Relaxed crystal structures

BaCaSiO4 (Pnma), relaxed in r2SCAN:
{"group": "Pnma", "cell": {"a": 7.18, "b": 5.719, "c": 9.503}, "sites": [["Ba", "4c", 0.1586, 0.25, 0.0865], ["Ca", "4c", 1.0044, 0.25, 0.7016], ["Si", "4c", 0.2212, 0.25, 0.4229], ["O", "4c", 0.9998, 0.25, 0.4471], ["O", "4c", 0.3235, 0.25, 0.5781], ["O", "8d", 0.2871, 0.0159, 0.3356]]}

BaSi2O2N2 (P21/c), relaxed in r2SCAN:
{"group": "P2_1/c", "cell": {"a": 4.825, "b": 14.441, "c": 5.489, "beta": 90.01}, "sites": [["Ba", "4e", 0.25, 0.025, 0.2425], ["Si", "4e", 0.2033, 0.1988, 0.7577], ["Si", "4e", 0.2957, 0.7035, 0.4347], ["O", "4e", 0.25, 0.5962, 0.3649], ["O", "4e", 0.2539, 0.0902, 0.7049], ["N", "4e", 0.1471, 0.7246, 0.7182], ["N", "4e", 0.351, 0.2278, 0.04]]}

BaLaSiO3N (P212121), relaxed in r2SCAN:
{"group": "P2_12_12_1", "cell": {"a": 5.736, "b": 7.339, "c": 9.858}, "sites": [["Ba", "4a", 0.0124, 0.095, 0.4134], ["La", "4a", 0.0141, 0.2444, 0.8004], ["Si", "4a", 0.0162, 0.5256, 0.427], ["O", "4a", 0.0681, 0.7464, 0.4289], ["O", "4a", 0.2277, 0.9846, 0.1596], ["O", "4a", 0.2358, 0.4429, 0.3354], ["N", "4a", 0.0085, 0.4354, 0.5844]]}

Li2BaSiS4 (I-42m), relaxed in r2SCAN0:
{"group": "I-42m", "cell": {"a": 6.58, "c": 8.073}, "sites": [["Ba", "2a", 0, 0, 0], ["Si", "2b", 0, 0, 0.5], ["Li", "4d", 0, 0.5, 0.25], ["S", "8i", 0.1858, 0.1858, 0.3473]]}

Ba3Si6O12N2 (P-3), relaxed in r2SCAN0:
{"group": "P-3", "cell": {"a": 7.486, "c": 6.47}, "sites": [["Ba", "1a", 0, 0, 0], ["Ba", "2d", "1/3", "2/3", 0.1017], ["Si", "6g", 0.2355, 0.8286, 0.61], ["N", "2d", "1/3", "2/3", 0.565], ["O", "6g", 0.3608, 0.2989, 0.1727], ["O", "6g", 0.9852, 0.6823, 0.5887]]}
